Relaxed point defects in InAlP2 (P-4m2)

Each is one defect in a periodic cell, named by the atoms that it adds and removes. Nearby atoms may have rearranged, and its site needn't be the most stable one. Unless it was free, the lattice is the bulk crystal's, which may come from another functional.

Zn in place of one Al atom (Al23In24P48Zn, charge -1), relaxed in r2SCAN:
96
Lattice="0 8.0328 11.3865 8.0328 -12.0491 0 8.0328 12.0491 0" pbc="T T T"
In 8.026 -12.023 0.021
In 8.024 -8.061 0.019
In 4.016 -4.01 0.001
In 8.03 -4.023 0.004
In 12.052 -4.024 0.005
In 4.025 0.026 0.022
In 4.025 3.988 0.021
In 8.033 8.039 0.002
P 8.032 -2.007 1.549
P 12.048 -2.008 1.549
P 8.041 2.009 1.547
P 12.039 2.01 1.548
P 8.032 6.022 1.546
P 12.048 6.022 1.545
P 8.024 -10.042 1.558
P 8.034 -6.027 1.551
P 4.012 -2.009 1.552
P 4.024 2.006 1.559
P 4.01 6.021 1.553
P 8.036 10.04 1.553
Al 6.025 -6.03 2.846
Al 6.018 -2.004 2.848
Al 10.039 -2 2.849
Al 6.013 2.008 2.822
Al 10.039 2.006 2.844
Al 14.066 2.008 2.822
Al 6.018 6.019 2.845
Al 10.039 6.013 2.845
Al 6.027 10.045 2.847
Al 10.037 -6.029 2.871
Zn 2.006 1.999 2.852
Al 10.039 10.042 2.872
P 6.026 -4.018 4.141
P 10.041 -4.001 4.145
P 2.01 -0.017 4.135
P 6.02 0.002 4.141
P 10.042 0.004 4.149
P 14.065 0.003 4.14
P 2.009 4.027 4.129
P 6.019 4.013 4.139
P 10.041 4.01 4.144
P 14.063 4.012 4.14
P 6.025 8.031 4.141
P 10.042 8.013 4.142
In 8.033 -4.019 5.699
In 3.989 -0.009 5.677
In 8.023 -0.002 5.693
In 12.061 -0.002 5.692
In 0.032 4.029 5.673
In 3.984 4.029 5.673
In 8.023 4.015 5.688
In 12.058 4.016 5.688
In 4.016 8.031 5.698
In 8.034 8.034 5.695
In 12.049 8.035 5.694
In 8.064 12.041 5.676
P 8.035 -2.008 7.247
P 4.012 2.01 7.226
P 8.032 2.009 7.244
P 12.048 2.009 7.243
P 8.032 6.02 7.243
P 12.047 6.022 7.244
P 4.013 10.041 7.247
P 8.028 10.038 7.247
P 12.052 10.037 7.248
P 8.035 14.061 7.227
P 8.031 -6.024 7.252
P 4.016 6.025 7.251
Al 6.022 -2.011 8.542
Al 6.011 2.007 8.528
Al 10.039 2 8.546
Al 6.022 6.026 8.541
Al 10.038 6.022 8.541
Al 14.055 6.027 8.541
Al 6.023 10.039 8.542
Al 10.038 10.039 8.537
Al 6.033 14.057 8.529
Al 10.039 14.058 8.526
Al 10.039 -2.008 8.555
Al 2.006 6.034 8.55
P 6.028 0.004 9.825
P 10.041 0 9.848
P 2.008 4.014 9.833
P 6.025 4.013 9.831
P 10.042 4.014 9.836
P 14.057 4.014 9.831
P 6.024 8.029 9.832
P 10.042 8.031 9.836
P 14.059 8.029 9.833
P 6.022 12.054 9.826
P 10.042 12.051 9.831
P 2.01 8.035 9.851
In 8.028 8.036 11.384
In 12.054 8.037 11.385
In 8.028 12.047 11.379
In 12.054 12.047 11.379

Zn in place of one Al atom (Al23In24P48Zn, atomic moments summing to 0.6 μB), relaxed in r2SCAN:
96
Lattice="0 8.0328 11.3865 8.0328 -12.0491 0 8.0328 12.0491 0" pbc="T T T"
In 8.028 -12.022 0.001
In 8.024 -8.06 0
In 4.023 0.027 0.007
In 4.024 3.992 0.003
P 8.033 -10.042 1.549
P 8.032 -6.031 1.545
P 4.014 -2.006 1.55
P 8.033 -2.01 1.542
P 12.054 -2.009 1.543
P 4.016 6.019 1.549
P 8.032 6.023 1.541
P 12.054 6.02 1.54
P 8.032 10.042 1.543
P 4.017 2.011 1.552
P 8.037 2.01 1.55
P 12.049 2.008 1.551
Al 6.026 -6.032 2.844
Al 6.023 -2 2.843
Al 10.042 -2.001 2.835
Zn 2.009 2.012 2.816
Al 6.009 2.007 2.82
Al 10.042 2.007 2.836
Al 14.073 2.008 2.821
Al 6.024 6.017 2.843
Al 10.043 6.016 2.832
Al 6.028 10.049 2.845
Al 10.039 -6.035 2.853
Al 10.037 10.053 2.855
P 6.03 -4.016 4.134
P 10.044 -4.008 4.13
P 2.011 -0.001 4.129
P 6.028 0.005 4.142
P 10.043 0.002 4.14
P 14.057 0.006 4.142
P 2.011 4.02 4.128
P 6.026 4.01 4.14
P 10.042 4.012 4.137
P 14.059 4.01 4.141
P 6.027 8.032 4.135
P 10.043 8.021 4.128
In 8.038 -4.023 5.686
In 3.989 -0.002 5.668
In 8.03 -0.004 5.686
In 12.055 -0.004 5.686
In 0.03 4.026 5.667
In 3.989 4.027 5.667
In 8.03 4.016 5.681
In 12.053 4.013 5.681
In 4.016 8.027 5.685
In 8.038 8.04 5.682
In 12.049 8.036 5.68
In 8.062 12.045 5.667
P 8.033 -2.015 7.24
P 4.021 2.013 7.233
P 8.038 2.006 7.238
P 12.047 2.007 7.24
P 8.037 6.025 7.234
P 12.046 6.022 7.234
P 4.017 10.035 7.241
P 8.026 10.04 7.245
P 12.056 10.038 7.242
P 8.027 14.061 7.228
P 8.027 -6.025 7.25
P 4.025 6.025 7.251
Al 6.024 -2.01 8.538
Al 10.041 -2.01 8.538
Al 6.023 2.011 8.526
Al 10.041 2 8.54
Al 2.009 6.032 8.537
Al 6.032 6.025 8.537
Al 10.041 6.026 8.533
Al 14.049 6.024 8.535
Al 6.023 10.039 8.541
Al 10.041 10.041 8.529
Al 6.026 14.059 8.528
Al 10.039 14.058 8.518
P 6.027 0.005 9.822
P 10.042 -0.006 9.839
P 2.013 4.016 9.824
P 6.027 4.015 9.83
P 10.044 4.015 9.829
P 14.057 4.015 9.831
P 2.011 8.037 9.84
P 6.025 8.029 9.831
P 10.043 8.032 9.831
P 14.059 8.027 9.829
P 6.024 12.055 9.824
P 10.043 12.052 9.824
In 4.017 4.024 11.379
In 8.034 4.008 11.378
In 12.05 4.008 11.381
In 8.03 8.04 11.378
In 12.053 8.04 11.378
In 8.031 12.044 11.372
In 12.053 12.042 11.373
In 8.037 16.071 11.375
